Relaxed point defects in SiGe5Nb12Te24 (P-1)

Each is one defect in a periodic cell, named by the atoms that it adds and removes. Nearby atoms may have rearranged, and its site needn't be the most stable one. Unless it was free, the lattice is the bulk crystal's, which may come from another functional.

Si in place of one Nb atom (Ge10Nb23Si3Te48, charge +1), relaxed in r2SCAN+rVV10:
84
Lattice="-5.7004 -10.0666 0.0029 -9.3713 10.0507 0.0024 3.6965 -1.362 -14.676" pbc="T T T"
Te 1.379 0.046 -14.295
Te -6.162 0.076 -14.305
Nb -3.642 -3.886 -13.524
Te -2.547 0.734 -13.463
Nb -5.483 6.17 -13.513
Te -10.08 0.684 -13.449
Te -5.275 -6.391 -13.172
Te -7.114 3.679 -13.141
Nb -3.111 -8.146 -12.518
Nb -4.952 1.921 -12.502
Te -1.611 -5.731 -12.315
Te -3.464 4.343 -12.288
Te -6.068 -3.299 -12.195
Te 1.473 -3.295 -12.16
Nb -2.718 -10.959 -11.982
Nb -4.544 -0.884 -12.033
Te -9.937 -2.651 -11.286
Te -2.378 -2.632 -11.321
Te -6.951 0.253 -11.053
Te 0.565 0.281 -11.077
Nb -4.033 -5.089 -10.964
Nb -5.882 4.958 -10.924
Te -10.845 0.935 -10.217
Te -3.333 0.911 -10.199
Ge -4.735 -2.564 -9.888
Ge -3.841 -7.61 -9.824
Ge -5.674 2.39 -9.786
Ge -6.608 7.475 -9.772
Te -6.263 -6.29 -9.55
Te -8.03 3.894 -9.375
Nb -3.651 -10.122 -8.666
Te -2.397 -5.582 -8.634
Nb -5.472 -0.227 -8.623
Te -4.399 4.552 -8.522
Si -4.833 -4.409 -8.182
Te -7.035 -2.723 -8.156
Te 0.406 -2.507 -8.239
Nb -6.808 5.743 -7.602
Te -11.031 -1.871 -7.379
Te -3.535 -2.091 -7.335
Te -7.884 0.445 -7.298
Te -0.344 0.643 -7.309
Nb -4.626 -6.863 -7.072
Nb -6.413 2.904 -7.082
Te -11.846 1.278 -6.465
Te -4.248 1.104 -6.439
Te -8.826 4.108 -6.158
Te -7.062 -5.919 -6.036
Nb -5.909 -1.315 -5.957
Nb -7.741 8.85 -6.036
Te -5.183 4.766 -5.312
Te -3.343 -5.237 -5.17
Ge -4.79 -8.772 -4.909
Ge -5.708 -3.814 -4.872
Ge -6.615 1.201 -4.894
Ge -7.541 6.281 -4.895
Te -0.519 -2.295 -4.486
Te -8.065 -2.317 -4.391
Nb -5.494 -6.354 -3.752
Nb -7.341 3.729 -3.759
Te -11.949 -1.652 -3.631
Te -4.447 -1.657 -3.548
Te -8.982 1.288 -3.381
Te -1.444 1.259 -3.363
Nb -6.836 -0.464 -2.674
Nb -8.662 9.584 -2.687
Te -12.855 1.909 -2.497
Te -5.324 1.95 -2.524
Te -7.917 -5.717 -2.359
Te -9.758 4.363 -2.391
Nb -8.268 6.778 -2.176
Nb -6.448 -3.281 -2.113
Te -4.279 -5.056 -1.508
Te -6.108 5.026 -1.54
Nb -5.895 -7.563 -1.153
Te -8.848 -2.052 -1.19
Te -1.292 -2.071 -1.224
Nb -7.735 2.54 -1.163
Te -12.762 -1.427 -0.383
Te -5.229 -1.398 -0.353
Ge -6.619 -5.049 0.002
Si -7.539 0.019 -0.005
Si -0.001 -0.003 0.001
Ge -8.459 5.035 -0.003

Si in place of one Nb atom (Ge10Nb23Si3Te48, charge -1), loosely relaxed in r2SCAN+rVV10:
84
Lattice="-5.7004 -10.0666 0.0029 -9.3713 10.0507 0.0024 3.6965 -1.362 -14.676" pbc="T T T"
Si -3.83 -1.405 -14.653
Ge -4.759 3.677 -14.66
Te 1.316 -0.123 -14.465
Te -6.136 0.033 -14.282
Te -9.899 0.566 -13.552
Nb -3.636 -4.024 -13.486
Nb -5.481 6.213 -13.538
Te -2.544 0.683 -13.438
Si -2.959 -8.228 -13.057
Te -5.183 -6.559 -13.052
Te -7.108 3.72 -13.132
Nb -4.944 1.916 -12.503
Te -3.474 4.377 -12.283
Te -1.683 -5.922 -12.229
Te -6.049 -3.389 -12.164
Te 1.498 -3.175 -12.181
Nb -2.769 -10.69 -11.999
Nb -4.547 -0.935 -11.984
Te -2.385 -2.73 -11.307
Te -9.992 -2.525 -11.342
Te -6.96 0.281 -11.061
Te 0.475 0.312 -10.933
Nb -5.883 5.03 -10.929
Nb -4.061 -5.143 -10.827
Te -3.321 0.937 -10.211
Te -10.833 0.977 -10.057
Ge -3.84 -7.636 -9.794
Ge -4.76 -2.627 -9.778
Ge -5.675 2.454 -9.804
Ge -6.607 7.54 -9.799
Te -8.034 3.936 -9.393
Te -6.24 -6.134 -9.305
Nb -3.645 -10.146 -8.635
Nb -5.485 -0.088 -8.646
Te -4.383 4.601 -8.539
Te -2.557 -5.457 -8.447
Te -7.126 -2.536 -8.25
Te 0.419 -2.55 -8.234
Nb -4.977 -4.291 -7.564
Nb -6.797 5.757 -7.596
Te -11.014 -1.899 -7.375
Te -3.478 -1.875 -7.393
Te -7.903 0.544 -7.288
Te -0.364 0.54 -7.255
Nb -4.579 -7.09 -7.052
Nb -6.403 2.956 -7.089
Te -11.79 1.191 -6.396
Te -4.25 1.207 -6.436
Te -6.999 -5.929 -6.121
Te -8.813 4.115 -6.144
Nb -5.894 -1.249 -6.03
Nb -7.722 8.778 -6.021
Te -3.338 -5.26 -5.264
Te -5.165 4.782 -5.297
Ge -4.767 -8.83 -4.897
Ge -5.697 -3.782 -4.886
Ge -6.607 1.236 -4.894
Ge -7.524 6.257 -4.884
Te -8.06 -2.294 -4.479
Te -0.514 -2.324 -4.475
Nb -5.493 -6.328 -3.747
Nb -7.319 3.726 -3.741
Te -11.931 -1.673 -3.615
Te -4.402 -1.629 -3.623
Te -8.967 1.269 -3.36
Te -1.433 1.271 -3.385
Nb -6.818 -0.473 -2.676
Nb -8.647 9.58 -2.701
Te -12.842 1.924 -2.515
Te -5.309 1.929 -2.501
Te -7.93 -5.706 -2.418
Te -9.737 4.34 -2.377
Nb -6.415 -3.283 -2.218
Nb -8.252 6.76 -2.17
Te -4.24 -5.033 -1.547
Te -6.092 5.007 -1.512
Nb -5.892 -7.52 -1.169
Te -8.81 -2.107 -1.206
Te -1.28 -2.089 -1.248
Nb -7.719 2.513 -1.144
Te -5.237 -1.471 -0.366
Te -12.742 -1.444 -0.4
Ge -6.608 -5.01 -0.102
Si -5.699 -10.034 -0.036

Te in place of one Nb atom (Ge10Nb23Si2Te49, charge +1), loosely relaxed in r2SCAN+rVV10:
84
Lattice="-5.7004 -10.0666 0.0029 -9.3713 10.0507 0.0024 3.6965 -1.362 -14.676" pbc="T T T"
Ge -4.761 3.656 -14.669
Te 1.282 -0.264 -14.453
Te -6.134 0.03 -14.288
Nb -3.652 -3.927 -13.493
Te -9.836 0.438 -13.515
Nb -5.481 6.163 -13.527
Te -2.541 0.69 -13.448
Te -5.307 -6.321 -13.085
Te -7.112 3.674 -13.136
Te -2.99 -8.178 -13.047
Nb -4.945 1.906 -12.504
Te -3.468 4.341 -12.284
Te -1.648 -5.67 -12.215
Te 1.499 -3.275 -12.156
Te -6.078 -3.331 -12.142
Nb -4.546 -0.916 -11.979
Nb -2.756 -10.859 -11.931
Te -2.381 -2.669 -11.282
Te -9.981 -2.629 -11.304
Te -6.959 0.285 -11.051
Te 0.479 0.226 -10.928
Nb -5.883 4.974 -10.919
Nb -4.075 -5.081 -10.819
Te -3.315 0.951 -10.207
Te -10.822 0.9 -10.048
Ge -3.853 -7.618 -9.794
Ge -5.67 2.44 -9.789
Ge -6.614 7.484 -9.755
Ge -4.766 -2.597 -9.747
Te -8.041 3.91 -9.379
Te -6.23 -6.134 -9.289
Nb -3.647 -10.167 -8.635
Nb -5.478 -0.085 -8.645
Te -4.385 4.585 -8.524
Te -2.572 -5.475 -8.439
Te 0.406 -2.568 -8.219
Te -7.125 -2.54 -8.249
Nb -6.807 5.742 -7.581
Nb -4.977 -4.297 -7.545
Te -11.013 -1.92 -7.357
Te -3.471 -1.88 -7.384
Te -7.904 0.542 -7.293
Te -0.367 0.536 -7.248
Nb -6.407 2.95 -7.078
Nb -4.585 -7.1 -7.025
Te -11.797 1.183 -6.392
Te -4.245 1.211 -6.432
Te -7.004 -5.938 -6.094
Te -8.825 4.111 -6.14
Nb -5.891 -1.245 -6.038
Nb -7.726 8.769 -6.016
Te -5.166 4.783 -5.288
Te -3.344 -5.274 -5.239
Ge -4.77 -8.849 -4.882
Ge -5.697 -3.777 -4.897
Ge -6.609 1.248 -4.907
Ge -7.528 6.251 -4.881
Te -8.071 -2.274 -4.517
Te -0.52 -2.332 -4.476
Nb -5.499 -6.339 -3.718
Te -4.385 -1.601 -3.652
Nb -7.327 3.732 -3.743
Te -11.935 -1.677 -3.614
Te -8.974 1.28 -3.374
Te -1.437 1.264 -3.368
Nb -6.817 -0.446 -2.712
Nb -8.654 9.563 -2.693
Te -12.848 1.909 -2.497
Te -5.308 1.947 -2.516
Te -7.924 -5.705 -2.379
Te -9.75 4.335 -2.381
Nb -6.41 -3.237 -2.292
Nb -8.255 6.741 -2.175
Te -4.257 -5.04 -1.519
Te -6.094 5.006 -1.515
Te -8.81 -2.066 -1.25
Te -1.28 -2.127 -1.243
Nb -7.722 2.514 -1.153
Nb -5.89 -7.579 -1.141
Te -12.744 -1.484 -0.394
Te -5.236 -1.436 -0.412
Ge -6.609 -4.791 -0.208
Si -7.526 -0.008 -0.003
Si -9.363 10.009 -0.02

Te in place of one Nb atom (Ge10Nb23Si2Te49, charge -1), relaxed in r2SCAN+rVV10:
84
Lattice="-5.7004 -10.0666 0.0029 -9.3713 10.0507 0.0024 3.6965 -1.362 -14.676" pbc="T T T"
Ge -4.752 3.66 -14.668
Te 1.274 -0.298 -14.465
Te -6.137 0.049 -14.286
Nb -3.671 -3.807 -13.507
Te -9.818 0.423 -13.527
Nb -5.476 6.149 -13.515
Te -2.532 0.714 -13.443
Te -5.279 -6.241 -13.196
Te -7.112 3.667 -13.136
Te -3.01 -8.412 -12.888
Nb -4.942 1.924 -12.499
Te -1.678 -5.621 -12.339
Te -3.453 4.338 -12.279
Te -6.088 -3.261 -12.145
Te 1.478 -3.316 -12.149
Nb -2.719 -10.99 -11.953
Nb -4.552 -0.871 -11.963
Te -9.937 -2.66 -11.285
Te -2.396 -2.612 -11.28
Te -6.965 0.311 -11.035
Nb -4.074 -5.049 -10.885
Te 0.496 0.212 -10.921
Nb -5.876 4.957 -10.915
Te -3.316 0.975 -10.188
Te -10.834 0.892 -10.045
Ge -3.848 -7.613 -9.815
Ge -4.766 -2.588 -9.765
Ge -5.67 2.441 -9.778
Ge -6.603 7.459 -9.75
Te -8.04 3.903 -9.372
Te -6.229 -6.121 -9.341
Nb -3.645 -10.176 -8.624
Nb -5.48 -0.077 -8.632
Te -2.564 -5.454 -8.493
Te -4.382 4.58 -8.514
Te 0.412 -2.573 -8.217
Te -7.125 -2.532 -8.248
Nb -4.978 -4.295 -7.572
Nb -6.803 5.736 -7.577
Te -11.015 -1.921 -7.351
Te -3.477 -1.879 -7.386
Te -7.905 0.541 -7.279
Te -0.369 0.537 -7.254
Nb -4.578 -7.097 -7.076
Nb -6.405 2.946 -7.069
Te -11.798 1.187 -6.392
Te -4.246 1.204 -6.418
Te -6.988 -5.941 -6.121
Te -8.825 4.109 -6.137
Nb -5.893 -1.251 -6.029
Nb -7.73 8.773 -6.012
Te -3.351 -5.275 -5.272
Te -5.166 4.781 -5.282
Ge -4.775 -8.833 -4.887
Ge -5.7 -3.785 -4.889
Ge -6.607 1.239 -4.897
Ge -7.529 6.252 -4.878
Te -8.072 -2.287 -4.5
Te -0.522 -2.33 -4.471
Nb -5.502 -6.333 -3.718
Nb -7.326 3.729 -3.742
Te -11.936 -1.671 -3.614
Te -4.394 -1.62 -3.636
Te -8.974 1.281 -3.37
Te -1.435 1.271 -3.354
Nb -6.819 -0.45 -2.713
Nb -8.655 9.561 -2.685
Te -12.862 1.919 -2.489
Te -5.306 1.944 -2.511
Te -7.923 -5.697 -2.397
Te -9.748 4.338 -2.377
Nb -6.427 -3.258 -2.244
Nb -8.248 6.742 -2.177
Te -4.273 -5.03 -1.529
Te -6.09 5.006 -1.519
Te -1.278 -2.139 -1.237
Te -8.827 -2.041 -1.244
Nb -5.902 -7.555 -1.121
Nb -7.721 2.523 -1.149
Te -12.738 -1.485 -0.387
Te -5.231 -1.423 -0.408
Ge -6.638 -4.863 -0.109
Si -7.523 0.019 0.001
Si -9.353 9.997 -0.025
